Relaxed crystal structures

ZnCoAlO4 (Imma), relaxed in r2SCAN:
{"group": "Imma", "cell": {"a": 5.685, "b": 5.736, "c": 8.055}, "sites": [["Zn", "4e", 0, 0.25, 0.6294], ["Co", "4a", 0, 0, 0], ["Al", "4c", 0.25, 0.25, 0.25], ["O", "8h", 0, 0.0304, 0.2382], ["O", "8i", 0.2236, 0.25, 0.015]]}

ZnCoRhO4 (Imma), relaxed in r2SCAN:
{"group": "Imma", "cell": {"a": 5.777, "b": 5.939, "c": 8.318}, "sites": [["Zn", "4e", 0, 0.25, 0.6269], ["Rh", "4a", 0, 0, 0], ["Co", "4c", 0.25, 0.25, 0.25], ["O", "8h", 0, 0.0328, 0.2443], ["O", "8i", 0.2359, 0.25, 0.0207]]}

ZnAlRhO4 (Imma), relaxed in r2SCAN:
{"group": "Imma", "cell": {"a": 5.768, "b": 5.955, "c": 8.318}, "sites": [["Zn", "4e", 0, 0.25, 0.6301], ["Rh", "4a", 0, 0, 0], ["Al", "4c", 0.25, 0.25, 0.25], ["O", "8h", 0, 0.0342, 0.246], ["O", "8i", 0.2378, 0.25, 0.0227]]}

ZnAlIrO4 (Imma), relaxed in r2SCAN:
{"group": "Imma", "cell": {"a": 5.772, "b": 6.052, "c": 8.343}, "sites": [["Zn", "4e", 0, 0.25, 0.6308], ["Ir", "4a", 0, 0, 0], ["Al", "4c", 0.25, 0.25, 0.25], ["O", "8h", 0, 0.0361, 0.2476], ["O", "8i", 0.238, 0.25, 0.0239]]}

ZnCoRhO4 (P4122), relaxed in r2SCAN:
{"group": "P4_122", "cell": {"a": 5.868, "c": 8.272}, "sites": [["Rh", "4a", 0, 0.2626, 0], ["Co", "4b", 0.5, 0.2624, 0], ["Zn", "4c", 0.2474, 0.2474, 0.375], ["O", "8d", 0.9644, 0.2633, 0.2444], ["O", "8d", 0.5145, 0.2641, 0.2322]]}

ZnGaRhO4 (Imma), relaxed in r2SCAN:
{"group": "Imma", "cell": {"a": 5.904, "b": 6.008, "c": 8.424}, "sites": [["Zn", "4e", 0, 0.25, 0.6289], ["Rh", "4a", 0, 0, 0], ["Ga", "4c", 0.25, 0.25, 0.25], ["O", "8h", 0, 0.026, 0.243], ["O", "8i", 0.2332, 0.25, 0.0156]]}
